Relaxed structures from a DFT study of an adlayer of TiCp on N/Ti-terminated TiN(100)

They can include metastable forms and reference structures, such as a clean host or a free molecule. Learned potentials proposed many of the starting structures, and made any amorphous part.

A slab (C15H15N48Ti51), relaxed in rev-vdW-DF2 with the first 48 atoms held:
129
Lattice="10.7848 0 0 -4.148 9.9552 0 0 0 27.5" pbc="T T F"
N 0.01 0 6
Ti 2.084 0.415 6
N 4.158 0.83 6
Ti 6.232 1.244 6
N 8.306 1.659 6
Ti -0.405 2.074 6
N 1.669 2.489 6
Ti 3.743 2.904 6
N 5.817 3.318 6
Ti 7.891 3.733 6
N -0.82 4.148 6
Ti 1.254 4.563 6
N 3.328 4.978 6
Ti 5.402 5.392 6
N 7.476 5.807 6
Ti -1.234 6.222 6
N 0.84 6.637 6
Ti 2.914 7.052 6
N 4.988 7.466 6
Ti 7.062 7.881 6
N -1.649 8.296 6
Ti 0.425 8.711 6
N 2.499 9.126 6
Ti 4.573 9.54 6
Ti 0.01 0 8.115
N 2.084 0.415 8.115
Ti 4.158 0.83 8.115
N 6.232 1.244 8.115
Ti 8.306 1.659 8.115
N -0.405 2.074 8.115
Ti 1.669 2.489 8.115
N 3.743 2.904 8.115
Ti 5.817 3.318 8.115
N 7.891 3.733 8.115
Ti -0.82 4.148 8.115
N 1.254 4.563 8.115
Ti 3.328 4.978 8.115
N 5.402 5.392 8.115
Ti 7.476 5.807 8.115
N -1.234 6.222 8.115
Ti 0.84 6.637 8.115
N 2.914 7.052 8.115
Ti 4.988 7.466 8.115
N 7.062 7.881 8.115
Ti -1.649 8.296 8.115
N 0.425 8.711 8.115
Ti 2.499 9.126 8.115
N 4.573 9.54 8.115
N 0.009 0 10.241
Ti 2.102 0.408 10.223
N 4.156 0.828 10.245
Ti 6.217 1.224 10.214
N 8.304 1.656 10.231
Ti -0.402 2.08 10.2
N 1.668 2.485 10.233
Ti 3.739 2.892 10.211
N 5.819 3.319 10.229
Ti 7.9 3.744 10.202
N -0.819 4.149 10.237
Ti 1.247 4.571 10.23
N 3.329 4.977 10.238
Ti 5.401 5.41 10.214
N 0.84 6.645 10.187
Ti 7.064 7.871 10.225
Ti 4.562 9.524 10.216
N 7.477 5.808 10.257
Ti -1.229 6.226 10.295
Ti 2.909 7.06 10.297
N 4.988 7.466 10.258
N -1.654 8.298 10.263
Ti 0.424 8.721 10.301
N 2.498 9.125 10.258
Ti 10.773 0.016 12.228
Ti 8.307 1.663 12.214
Ti 1.649 2.499 12.224
Ti 5.844 3.313 12.205
Ti 0.847 6.609 12.202
Ti 4.147 0.885 12.292
Ti -0.833 4.064 12.262
Ti 3.369 4.908 12.256
Ti 7.449 5.782 12.27
Ti 5.018 7.472 12.285
Ti -1.736 8.338 12.326
Ti 2.556 9.2 12.321
N 2.058 0.426 12.366
N 6.247 1.264 12.369
N -0.409 2.063 12.385
N 3.745 2.913 12.361
N 7.886 3.715 12.355
N 1.255 4.547 12.422
N 5.419 5.377 12.364
N -1.219 6.205 12.39
N 2.904 7.032 12.39
N 7.05 7.887 12.402
N 0.417 8.733 12.394
N 4.576 9.552 12.391
H 3.947 1.853 14.322
Ti -0.77 6.143 14.328
Ti 2.549 6.837 14.333
Ti 0.433 8.655 14.386
H 5.58 7.415 14.799
C 4.112 0.97 14.949
H 8.967 3.296 14.909
H 4.805 4.807 14.933
H 7.09 5.254 14.896
H 2.026 0.213 15.288
C 4.684 7.027 15.294
H 6.313 1.085 15.374
C -1.728 4.272 15.38
C 8.074 5.31 15.365
C 4.299 5.653 15.393
C 3.08 0.187 15.552
C 5.344 0.644 15.594
C 3.795 7.791 16.111
C -0.666 4.702 16.223
C -2.243 6.375 16.188
C 3.188 5.579 16.272
H 3.839 8.866 16.264
H 0.241 4.14 16.435
H -2.777 7.3 16.39
H 2.659 4.668 16.544
C -0.474 9.349 16.558
C 0.919 9.632 16.585
C -0.982 5.994 16.719
C 2.879 6.89 16.715
H -0.998 8.66 17.213
H 1.643 9.201 17.268
H -0.363 6.578 17.392
H 2.079 7.145 17.404

A slab (C15H15N48Ti51), relaxed in rev-vdW-DF2 with the first 48 atoms held:
129
Lattice="10.7848 0 0 -4.148 9.9552 0 0 0 27.5" pbc="T T F"
N 0.01 0 6
Ti 2.084 0.415 6
N 4.158 0.83 6
Ti 6.232 1.244 6
N 8.306 1.659 6
Ti -0.405 2.074 6
N 1.669 2.489 6
Ti 3.743 2.904 6
N 5.817 3.318 6
Ti 7.891 3.733 6
N -0.82 4.148 6
Ti 1.254 4.563 6
N 3.328 4.978 6
Ti 5.402 5.392 6
N 7.476 5.807 6
Ti -1.234 6.222 6
N 0.84 6.637 6
Ti 2.914 7.052 6
N 4.988 7.466 6
Ti 7.062 7.881 6
N -1.649 8.296 6
Ti 0.425 8.711 6
N 2.499 9.126 6
Ti 4.573 9.54 6
Ti 0.01 0 8.115
N 2.084 0.415 8.115
Ti 4.158 0.83 8.115
N 6.232 1.244 8.115
Ti 8.306 1.659 8.115
N -0.405 2.074 8.115
Ti 1.669 2.489 8.115
N 3.743 2.904 8.115
Ti 5.817 3.318 8.115
N 7.891 3.733 8.115
Ti -0.82 4.148 8.115
N 1.254 4.563 8.115
Ti 3.328 4.978 8.115
N 5.402 5.392 8.115
Ti 7.476 5.807 8.115
N -1.234 6.222 8.115
Ti 0.84 6.637 8.115
N 2.914 7.052 8.115
Ti 4.988 7.466 8.115
N 7.062 7.881 8.115
Ti -1.649 8.296 8.115
N 0.425 8.711 8.115
Ti 2.499 9.126 8.115
N 4.573 9.54 8.115
N 0.009 0 10.241
Ti 2.102 0.408 10.223
N 4.156 0.828 10.245
Ti 6.217 1.224 10.214
N 8.305 1.656 10.231
Ti -0.401 2.08 10.2
N 1.668 2.485 10.234
Ti 3.739 2.892 10.211
N 5.82 3.319 10.229
Ti 7.901 3.744 10.203
N -0.818 4.149 10.236
Ti 1.247 4.572 10.231
N 3.329 4.977 10.238
Ti 5.402 5.409 10.214
N 0.84 6.645 10.187
Ti 7.064 7.871 10.225
Ti 4.563 9.524 10.216
N 7.477 5.808 10.257
Ti -1.229 6.226 10.296
Ti 2.909 7.06 10.296
N 4.988 7.466 10.258
N -1.654 8.298 10.263
Ti 0.424 8.721 10.302
N 2.498 9.125 10.258
Ti 10.773 0.016 12.228
Ti 8.307 1.663 12.214
Ti 1.649 2.499 12.225
Ti 5.845 3.313 12.205
Ti 0.847 6.61 12.202
Ti 4.148 0.885 12.292
Ti -0.832 4.064 12.262
Ti 3.37 4.907 12.256
Ti 7.449 5.782 12.27
Ti 5.018 7.472 12.284
Ti -1.736 8.338 12.327
Ti 2.557 9.2 12.321
N 2.058 0.426 12.366
N 6.247 1.263 12.368
N -0.409 2.063 12.385
N 3.745 2.912 12.362
N 7.886 3.715 12.356
N 1.256 4.548 12.422
N 5.419 5.376 12.363
N -1.219 6.205 12.39
N 2.904 7.032 12.389
N 7.05 7.887 12.402
N 0.418 8.733 12.394
N 4.576 9.552 12.392
H 3.943 1.851 14.325
Ti -0.769 6.141 14.328
Ti 2.549 6.832 14.332
Ti 0.435 8.655 14.386
H 5.581 7.393 14.808
H 8.968 3.294 14.905
H 4.793 4.789 14.932
H 7.093 5.253 14.908
C 4.113 0.969 14.953
H 2.03 0.21 15.303
C 4.683 7.008 15.301
H 6.317 1.087 15.367
C -1.723 4.269 15.379
C 8.079 5.307 15.372
C 4.29 5.636 15.393
C 3.086 0.185 15.561
C 5.349 0.645 15.592
C 3.796 7.774 16.117
C -0.658 4.694 16.218
C -2.233 6.369 16.197
C 3.176 5.565 16.267
H 3.845 8.848 16.273
H 0.25 4.131 16.423
H -2.764 7.294 16.404
H 2.642 4.656 16.535
C -0.463 9.349 16.566
C 0.93 9.633 16.585
C -0.97 5.985 16.719
C 2.872 6.876 16.715
H -0.983 8.66 17.224
H 1.658 9.205 17.266
H -0.346 6.566 17.391
H 2.072 7.134 17.401

A slab (C15H15N48Ti51), relaxed in rev-vdW-DF2 with the first 48 atoms held:
129
Lattice="10.7848 0 0 -4.148 9.9552 0 0 0 27.5" pbc="T T F"
N 0.01 0 6
Ti 2.084 0.415 6
N 4.158 0.83 6
Ti 6.232 1.244 6
N 8.306 1.659 6
Ti -0.405 2.074 6
N 1.669 2.489 6
Ti 3.743 2.904 6
N 5.817 3.318 6
Ti 7.891 3.733 6
N -0.82 4.148 6
Ti 1.254 4.563 6
N 3.328 4.978 6
Ti 5.402 5.392 6
N 7.476 5.807 6
Ti -1.234 6.222 6
N 0.84 6.637 6
Ti 2.914 7.052 6
N 4.988 7.466 6
Ti 7.062 7.881 6
N -1.649 8.296 6
Ti 0.425 8.711 6
N 2.499 9.126 6
Ti 4.573 9.54 6
Ti 0.01 0 8.115
N 2.084 0.415 8.115
Ti 4.158 0.83 8.115
N 6.232 1.244 8.115
Ti 8.306 1.659 8.115
N -0.405 2.074 8.115
Ti 1.669 2.489 8.115
N 3.743 2.904 8.115
Ti 5.817 3.318 8.115
N 7.891 3.733 8.115
Ti -0.82 4.148 8.115
N 1.254 4.563 8.115
Ti 3.328 4.978 8.115
N 5.402 5.392 8.115
Ti 7.476 5.807 8.115
N -1.234 6.222 8.115
Ti 0.84 6.637 8.115
N 2.914 7.052 8.115
Ti 4.988 7.466 8.115
N 7.062 7.881 8.115
Ti -1.649 8.296 8.115
N 0.425 8.711 8.115
Ti 2.499 9.126 8.115
N 4.573 9.54 8.115
N 0.011 0.008 10.187
Ti 6.235 1.235 10.225
Ti 3.733 2.887 10.216
N 5.816 3.318 10.241
Ti 7.909 3.726 10.223
N -0.822 4.147 10.245
Ti 1.24 4.543 10.214
N 3.327 4.974 10.231
Ti 5.406 5.398 10.2
N 7.475 5.803 10.233
Ti -1.239 6.21 10.211
N 0.842 6.638 10.229
Ti 2.923 7.062 10.202
N 4.989 7.467 10.236
Ti 7.054 7.89 10.231
N -1.648 8.295 10.238
Ti 0.424 8.728 10.214
Ti 2.08 0.423 10.296
N 4.158 0.829 10.258
N 8.301 1.661 10.263
Ti -0.405 2.084 10.301
N 1.669 2.489 10.258
N 2.5 9.126 10.257
Ti 4.579 9.544 10.296
Ti 5.795 3.335 12.228
Ti 3.33 4.981 12.214
Ti 7.456 5.817 12.224
Ti 0.867 6.631 12.206
Ti -4.129 9.928 12.202
Ti 4.19 0.835 12.285
Ti 8.22 1.701 12.327
Ti 1.727 2.564 12.32
Ti -0.831 4.203 12.292
Ti 4.975 7.382 12.263
Ti -1.609 8.226 12.256
Ti 2.472 9.1 12.269
N 2.075 0.395 12.39
N 6.221 1.25 12.402
N -0.412 2.097 12.394
N 3.747 2.915 12.391
N 7.865 3.744 12.365
N 1.269 4.582 12.369
N 5.398 5.381 12.385
N -1.233 6.231 12.362
N 2.909 7.033 12.356
N 7.062 7.866 12.422
N 0.442 8.694 12.363
N 4.589 9.523 12.39
Ti 1.725 0.202 14.335
H -1.094 5.157 14.321
Ti 5.047 9.456 14.328
Ti -0.391 2.018 14.385
H 4.768 0.759 14.776
H 3.999 6.608 14.904
H -0.18 8.115 14.938
H 2.131 8.575 14.936
C -0.895 4.282 14.95
C 3.871 0.385 15.279
H 7.829 3.477 15.334
H 1.311 4.449 15.329
C 4.101 7.581 15.382
C 3.121 8.622 15.39
C -0.675 8.97 15.393
C 8.889 3.476 15.575
C 0.357 3.988 15.571
C 2.995 1.165 16.094
H 3.05 2.241 16.234
C 5.178 8 16.21
C 3.607 9.679 16.214
C -1.78 8.916 16.281
H 7.228 0.649 16.432
H 6.087 7.433 16.401
C 9.523 2.702 16.573
C 0.124 3.018 16.57
H -2.315 8.013 16.567
C 2.075 0.279 16.713
C 4.875 9.289 16.721
H 9.03 2.003 17.241
H 0.873 2.608 17.239
H 1.283 0.549 17.405
H 5.508 9.865 17.388

A slab (C20H20N48Ti52), relaxed in rev-vdW-DF2 with the first 48 atoms held:
140
Lattice="10.7848 0 0 -4.148 9.9552 0 0 0 27.5" pbc="T T F"
N 0.01 0 6
Ti 2.084 0.415 6
N 4.158 0.83 6
Ti 6.232 1.244 6
N 8.306 1.659 6
Ti -0.405 2.074 6
N 1.669 2.489 6
Ti 3.743 2.904 6
N 5.817 3.318 6
Ti 7.891 3.733 6
N -0.82 4.148 6
Ti 1.254 4.563 6
N 3.328 4.978 6
Ti 5.402 5.392 6
N 7.476 5.807 6
Ti -1.234 6.222 6
N 0.84 6.637 6
Ti 2.914 7.052 6
N 4.988 7.466 6
Ti 7.062 7.881 6
N -1.649 8.296 6
Ti 0.425 8.711 6
N 2.499 9.126 6
Ti 4.573 9.54 6
Ti 0.01 0 8.115
N 2.084 0.415 8.115
Ti 4.158 0.83 8.115
N 6.232 1.244 8.115
Ti 8.306 1.659 8.115
N -0.405 2.074 8.115
Ti 1.669 2.489 8.115
N 3.743 2.904 8.115
Ti 5.817 3.318 8.115
N 7.891 3.733 8.115
Ti -0.82 4.148 8.115
N 1.254 4.563 8.115
Ti 3.328 4.978 8.115
N 5.402 5.392 8.115
Ti 7.476 5.807 8.115
N -1.234 6.222 8.115
Ti 0.84 6.637 8.115
N 2.914 7.052 8.115
Ti 4.988 7.466 8.115
N 7.062 7.881 8.115
Ti -1.649 8.296 8.115
N 0.425 8.711 8.115
Ti 2.499 9.126 8.115
N 4.573 9.54 8.115
N 0.012 0.002 10.205
Ti 6.232 1.244 10.233
N 1.666 2.486 10.206
Ti 7.894 3.718 10.22
N -0.823 4.148 10.236
Ti 1.256 4.553 10.211
N 3.324 4.976 10.239
Ti 5.393 5.382 10.201
N 7.472 5.801 10.227
Ti -1.234 6.222 10.204
N 0.843 6.643 10.227
Ti 2.923 7.062 10.201
N 4.991 7.468 10.238
Ti 7.06 7.891 10.211
N -1.646 8.296 10.237
Ti 0.422 8.726 10.22
Ti 2.09 0.411 10.28
N 4.161 0.828 10.271
N 8.303 1.66 10.27
Ti -0.411 2.078 10.279
Ti 3.729 2.893 10.309
N 5.812 3.314 10.255
N 2.503 9.13 10.254
Ti 4.585 9.551 10.308
Ti 1.645 2.529 12.23
Ti 7.453 5.805 12.203
Ti 0.863 6.638 12.203
Ti -4.116 9.915 12.229
Ti 4.199 0.786 12.325
Ti 8.264 1.703 12.325
Ti 5.821 3.329 12.275
Ti -0.833 4.215 12.273
Ti 3.318 5.038 12.256
N -1.235 6.222 12.331
Ti 4.998 7.405 12.256
Ti -1.635 8.229 12.274
Ti 2.495 9.115 12.276
N 2.074 0.384 12.383
N 6.232 1.244 12.395
N -0.397 2.104 12.383
N 3.705 2.914 12.443
N 7.868 3.746 12.376
N 1.248 4.594 12.358
N 5.402 5.397 12.363
N 2.914 7.046 12.362
N 7.067 7.849 12.357
N 0.447 8.698 12.376
N 4.61 9.529 12.44
H -0.915 5.217 14.345
Ti 1.938 0.376 14.393
Ti -0.271 2.11 14.392
Ti 3.229 2.94 14.404
H -1.509 7.239 14.352
Ti 5.082 9.502 14.401
H 6.347 2.969 14.55
H 1.955 9.395 14.527
H 5.134 5.386 14.898
H 3.233 7.018 14.9
C -0.712 4.36 14.993
C -1.744 8.089 14.997
C 2.854 9.217 15.127
C 5.456 3.18 15.15
H 1.49 4.547 15.311
H 6.836 7.863 15.265
C 4.848 4.45 15.373
C 3.494 7.964 15.367
H 8.012 3.64 15.488
C -3.029 8.387 15.538
H 0.291 8.847 15.539
C 0.555 4.035 15.558
C 9.083 3.577 15.652
C -0.784 8.889 15.679
C 7.618 0.248 15.959
C 4.806 2.217 15.985
H 5.077 1.174 16.095
H 7.323 1.286 16.055
C 3.842 4.276 16.355
C 4.482 8.174 16.36
C -2.857 9.371 16.548
C -1.045 2.772 16.613
C 0.344 3.053 16.562
C -1.475 9.678 16.628
C 3.824 2.911 16.738
C 4.461 9.542 16.73
H 3.199 5.06 16.753
H 5.142 7.412 16.77
H 1.103 2.602 17.191
H -3.638 9.802 17.165
H 3.129 0.415 17.328
H 9.256 2.089 17.302
H 9.229 0.04 17.496
H 3.182 2.482 17.501

A slab (C20H20N48Ti52), relaxed in rev-vdW-DF2 with the first 48 atoms held:
140
Lattice="10.7848 0 0 -4.148 9.9552 0 0 0 27.5" pbc="T T F"
N 0.01 0 6
Ti 2.084 0.415 6
N 4.158 0.83 6
Ti 6.232 1.244 6
N 8.306 1.659 6
Ti -0.405 2.074 6
N 1.669 2.489 6
Ti 3.743 2.904 6
N 5.817 3.318 6
Ti 7.891 3.733 6
N -0.82 4.148 6
Ti 1.254 4.563 6
N 3.328 4.978 6
Ti 5.402 5.392 6
N 7.476 5.807 6
Ti -1.234 6.222 6
N 0.84 6.637 6
Ti 2.914 7.052 6
N 4.988 7.466 6
Ti 7.062 7.881 6
N -1.649 8.296 6
Ti 0.425 8.711 6
N 2.499 9.126 6
Ti 4.573 9.54 6
Ti 0.01 0 8.115
N 2.084 0.415 8.115
Ti 4.158 0.83 8.115
N 6.232 1.244 8.115
Ti 8.306 1.659 8.115
N -0.405 2.074 8.115
Ti 1.669 2.489 8.115
N 3.743 2.904 8.115
Ti 5.817 3.318 8.115
N 7.891 3.733 8.115
Ti -0.82 4.148 8.115
N 1.254 4.563 8.115
Ti 3.328 4.978 8.115
N 5.402 5.392 8.115
Ti 7.476 5.807 8.115
N -1.234 6.222 8.115
Ti 0.84 6.637 8.115
N 2.914 7.052 8.115
Ti 4.988 7.466 8.115
N 7.062 7.881 8.115
Ti -1.649 8.296 8.115
N 0.425 8.711 8.115
Ti 2.499 9.126 8.115
N 4.573 9.54 8.115
N 0.017 0.002 10.236
Ti 6.216 1.222 10.194
N 8.309 1.664 10.217
Ti -0.385 2.073 10.203
Ti 3.735 2.91 10.216
N 5.82 3.323 10.217
Ti 7.903 3.752 10.193
Ti 1.256 4.572 10.225
N 3.327 4.985 10.237
Ti 5.393 5.411 10.204
N 0.84 6.634 10.235
Ti 7.069 7.887 10.225
N -1.653 8.296 10.236
Ti 4.581 9.536 10.216
Ti 2.089 0.393 10.308
N 4.15 0.828 10.252
N 1.673 2.483 10.255
N -0.814 4.153 10.252
N 7.478 5.815 10.252
Ti -1.222 6.241 10.304
Ti 2.891 7.048 10.308
N 4.98 7.467 10.255
Ti 0.419 8.703 10.294
N 2.5 9.118 10.252
Ti 8.301 1.69 12.183
Ti 5.847 3.327 12.183
Ti 10.745 0.008 12.271
Ti 4.182 0.911 12.292
N 6.258 1.285 12.306
N -0.414 2.092 12.342
Ti 1.666 2.52 12.26
Ti -0.821 4.107 12.261
Ti 3.354 4.936 12.271
N 5.421 5.392 12.344
Ti 7.438 5.791 12.262
Ti 0.851 6.562 12.304
Ti 5.017 7.476 12.26
Ti -1.725 8.279 12.305
N 0.442 8.739 12.319
Ti 2.563 9.18 12.292
N 3.767 2.909 12.37
N 7.888 3.73 12.353
N 1.265 4.516 12.365
N 7.014 7.874 12.366
N 4.568 9.565 12.369
N 2.071 0.411 12.487
N -1.234 6.222 12.462
N 2.914 7.038 12.488
H 9.779 0.498 14.195
H 4.183 4.243 14.202
Ti 0.53 8.873 14.294
Ti -1.007 6.557 14.469
Ti 2.449 7.047 14.529
Ti -1.894 9.945 14.528
H 6.37 1.444 14.66
H 9.289 3.438 14.793
H 7.063 4.949 14.795
C -0.139 0.452 14.859
C 3.795 5.018 14.867
H 0.536 2.586 14.982
H 5.498 6.467 15.025
C 5.86 0.687 15.247
C -1.617 4.383 15.321
C 7.988 5.184 15.322
C 0.609 1.566 15.351
C 4.525 6.136 15.377
H 1.879 4.088 15.485
H 6.375 8.294 15.516
C 2.62 4.863 15.645
C 4.52 0.782 15.734
H 3.916 1.691 15.705
H 3.377 9.227 15.717
C 6.807 9.278 15.657
C 2.306 9.44 15.741
C -0.704 4.955 16.246
C -2.601 6.243 16.248
C 1.36 1.113 16.464
H 0.261 4.548 16.518
C 3.8 6.646 16.483
H 7.452 6.992 16.522
C 1.308 8.757 16.512
C 0.115 9.556 16.507
C 2.627 5.855 16.649
C -3.066 9.685 16.655
C -1.309 6.104 16.817
H 2.023 1.72 17.078
H 4.095 7.488 17.107
H 1.463 7.924 17.183
H -0.716 9.386 17.177
H 1.87 5.981 17.418
H -2.66 9.048 17.436
H -0.865 6.758 17.564

A slab (C20H20N48Ti52), relaxed in rev-vdW-DF2 with the first 48 atoms held:
140
Lattice="10.7848 0 0 -4.148 9.9552 0 0 0 27.5" pbc="T T F"
N 0.01 0 6
Ti 2.084 0.415 6
N 4.158 0.83 6
Ti 6.232 1.244 6
N 8.306 1.659 6
Ti -0.405 2.074 6
N 1.669 2.489 6
Ti 3.743 2.904 6
N 5.817 3.318 6
Ti 7.891 3.733 6
N -0.82 4.148 6
Ti 1.254 4.563 6
N 3.328 4.978 6
Ti 5.402 5.392 6
N 7.476 5.807 6
Ti -1.234 6.222 6
N 0.84 6.637 6
Ti 2.914 7.052 6
N 4.988 7.466 6
Ti 7.062 7.881 6
N -1.649 8.296 6
Ti 0.425 8.711 6
N 2.499 9.126 6
Ti 4.573 9.54 6
Ti 0.01 0 8.115
N 2.084 0.415 8.115
Ti 4.158 0.83 8.115
N 6.232 1.244 8.115
Ti 8.306 1.659 8.115
N -0.405 2.074 8.115
Ti 1.669 2.489 8.115
N 3.743 2.904 8.115
Ti 5.817 3.318 8.115
N 7.891 3.733 8.115
Ti -0.82 4.148 8.115
N 1.254 4.563 8.115
Ti 3.328 4.978 8.115
N 5.402 5.392 8.115
Ti 7.476 5.807 8.115
N -1.234 6.222 8.115
Ti 0.84 6.637 8.115
N 2.914 7.052 8.115
Ti 4.988 7.466 8.115
N 7.062 7.881 8.115
Ti -1.649 8.296 8.115
N 0.425 8.711 8.115
Ti 2.499 9.126 8.115
N 4.573 9.54 8.115
N 4.15 0.821 10.236
Ti 6.221 1.243 10.196
N 8.308 1.664 10.238
N 1.671 2.489 10.238
Ti 3.724 2.894 10.206
N 5.817 3.318 10.214
Ti 7.91 3.743 10.206
N -0.821 4.148 10.238
N 3.326 4.973 10.238
Ti 5.413 5.394 10.196
N 7.484 5.816 10.237
Ti 2.888 7.033 10.192
N 4.988 7.469 10.217
Ti 7.089 7.898 10.232
Ti 0.397 8.694 10.232
N 2.498 9.123 10.217
Ti 4.598 9.559 10.192
N 0.022 0.006 10.271
Ti 2.08 0.417 10.341
Ti -0.388 2.067 10.291
Ti 1.237 4.57 10.291
Ti -1.231 6.22 10.341
N 0.828 6.631 10.271
N -1.649 8.296 10.3
Ti 8.236 1.65 12.245
Ti 5.817 3.318 12.188
Ti 3.399 4.987 12.246
Ti 4.969 7.476 12.18
Ti 2.518 9.116 12.18
Ti 4.232 0.838 12.272
N 6.252 1.246 12.342
Ti 1.743 2.51 12.297
N 3.784 2.915 12.333
N 7.851 3.722 12.332
Ti -0.894 4.127 12.297
N 5.383 5.391 12.343
Ti 7.403 5.799 12.272
N 2.94 7.072 12.31
Ti -1.649 8.296 12.34
N 4.546 9.52 12.31
N -0.437 2.08 12.379
N 1.287 4.557 12.379
Ti 0.884 6.678 12.354
N 7.03 7.875 12.381
N 0.456 8.717 12.381
Ti 6.602 9.914 12.354
N 2.122 0.421 12.497
N -1.272 6.216 12.497
H 5.286 0.932 14.206
H 6.35 5.707 14.209
Ti -0.358 2.083 14.386
Ti 1.207 4.553 14.387
Ti 2.084 0.865 14.534
Ti -1.23 5.774 14.534
H 1.751 7.615 14.494
H 5.737 8.979 14.487
H 7.673 0.563 14.904
C 4.427 0.92 14.884
C 7.21 5.715 14.886
H 3.963 6.072 14.901
C 1.786 6.667 15.03
C 5.703 9.925 15.027
H 4.059 3.102 15.178
H 7.58 3.533 15.171
C 8.672 0.741 15.298
C 2.964 5.894 15.297
H 7.395 7.886 15.397
H 0.092 8.703 15.385
C 3.879 2.082 15.503
C 7.76 4.552 15.499
C 7.669 6.86 15.607
C -0.18 9.728 15.601
C 0.131 0.479 15.861
C 0.722 6.157 15.865
H -0.156 6.775 16.131
H -3.138 9.815 16.122
C 8.988 1.642 16.354
C 2.65 4.991 16.351
C 3.09 1.653 16.599
C 8.55 4.977 16.596
C 3.161 0.233 16.662
C -0.446 1.495 16.712
C 1.3 5.138 16.712
C -2.306 6.397 16.665
H 8.285 2.334 16.808
H 3.354 4.297 16.802
H 2.514 2.287 17.267
H -1.657 4.341 17.26
H -1.813 7.019 17.41
H -1.479 9.563 17.406
H 0.081 2.059 17.478
H 0.774 4.573 17.478

A slab (C20H20N48Ti52), relaxed in rev-vdW-DF2 with the first 48 atoms held:
140
Lattice="10.7848 0 0 -4.148 9.9552 0 0 0 27.5" pbc="T T F"
N 0.01 0 6
Ti 2.084 0.415 6
N 4.158 0.83 6
Ti 6.232 1.244 6
N 8.306 1.659 6
Ti -0.405 2.074 6
N 1.669 2.489 6
Ti 3.743 2.904 6
N 5.817 3.318 6
Ti 7.891 3.733 6
N -0.82 4.148 6
Ti 1.254 4.563 6
N 3.328 4.978 6
Ti 5.402 5.392 6
N 7.476 5.807 6
Ti -1.234 6.222 6
N 0.84 6.637 6
Ti 2.914 7.052 6
N 4.988 7.466 6
Ti 7.062 7.881 6
N -1.649 8.296 6
Ti 0.425 8.711 6
N 2.499 9.126 6
Ti 4.573 9.54 6
Ti 0.01 0 8.115
N 2.084 0.415 8.115
Ti 4.158 0.83 8.115
N 6.232 1.244 8.115
Ti 8.306 1.659 8.115
N -0.405 2.074 8.115
Ti 1.669 2.489 8.115
N 3.743 2.904 8.115
Ti 5.817 3.318 8.115
N 7.891 3.733 8.115
Ti -0.82 4.148 8.115
N 1.254 4.563 8.115
Ti 3.328 4.978 8.115
N 5.402 5.392 8.115
Ti 7.476 5.807 8.115
N -1.234 6.222 8.115
Ti 0.84 6.637 8.115
N 2.914 7.052 8.115
Ti 4.988 7.466 8.115
N 7.062 7.881 8.115
Ti -1.649 8.296 8.115
N 0.425 8.711 8.115
Ti 2.499 9.126 8.115
N 4.573 9.54 8.115
N 0.017 0.002 10.236
Ti 6.217 1.222 10.195
N 8.309 1.664 10.217
Ti -0.385 2.072 10.204
Ti 3.736 2.91 10.216
N 5.82 3.323 10.217
Ti 7.903 3.751 10.193
Ti 1.257 4.572 10.225
N 3.328 4.984 10.237
Ti 5.394 5.41 10.204
N 0.841 6.633 10.235
Ti 7.069 7.887 10.225
N -1.653 8.295 10.236
Ti 4.582 9.536 10.216
Ti 2.089 0.393 10.308
N 4.15 0.828 10.252
N 1.673 2.482 10.255
N -0.814 4.153 10.252
N 7.479 5.814 10.252
Ti -1.222 6.24 10.304
Ti 2.891 7.048 10.308
N 4.981 7.467 10.255
Ti 0.419 8.703 10.294
N 2.501 9.118 10.252
Ti 8.302 1.689 12.183
Ti 5.847 3.326 12.183
Ti 10.746 0.007 12.271
Ti 4.183 0.91 12.292
N 6.259 1.284 12.306
N -0.413 2.091 12.344
Ti 1.666 2.519 12.26
Ti -0.82 4.106 12.261
Ti 3.355 4.935 12.271
N 5.422 5.391 12.343
Ti 7.439 5.791 12.261
Ti 0.852 6.561 12.304
Ti 5.017 7.475 12.26
Ti -1.723 8.278 12.305
N 0.443 8.738 12.319
Ti 2.564 9.179 12.292
N 3.767 2.908 12.37
N 7.889 3.729 12.353
N 1.266 4.515 12.365
N 7.015 7.873 12.366
N 4.568 9.564 12.37
N 2.071 0.41 12.487
N -1.234 6.222 12.462
N 2.915 7.038 12.488
H 9.784 0.494 14.197
H 4.186 4.24 14.197
Ti 0.533 8.871 14.294
Ti -1.005 6.556 14.469
Ti 2.452 7.043 14.53
Ti -1.891 9.943 14.528
H 6.375 1.439 14.664
H 9.299 3.434 14.79
H 7.069 4.939 14.795
C -0.135 0.446 14.861
C 3.799 5.015 14.863
H 0.54 2.579 14.992
H 5.504 6.463 15.015
C 5.866 0.681 15.249
C -1.61 4.38 15.318
C 7.993 5.177 15.321
C 0.613 1.559 15.357
C 4.532 6.133 15.37
H 1.889 4.082 15.489
H 6.383 8.284 15.509
C 2.629 4.859 15.646
C 4.528 0.775 15.741
H 3.924 1.684 15.715
H 3.383 9.218 15.712
C 6.813 9.269 15.655
C 2.312 9.431 15.737
C -0.698 4.953 16.243
C -2.599 6.235 16.248
C 1.364 1.102 16.469
H 0.269 4.55 16.515
C 3.811 6.642 16.48
H 7.452 6.981 16.523
C 1.315 8.746 16.509
C 0.124 9.548 16.51
C 2.64 5.85 16.65
C -3.06 9.672 16.654
C -1.306 6.1 16.816
H 2.026 1.707 17.085
H 4.108 7.484 17.103
H 1.471 7.913 17.179
H -0.707 9.376 17.181
H 1.886 5.974 17.423
H -2.654 9.033 17.432
H -0.863 6.755 17.563
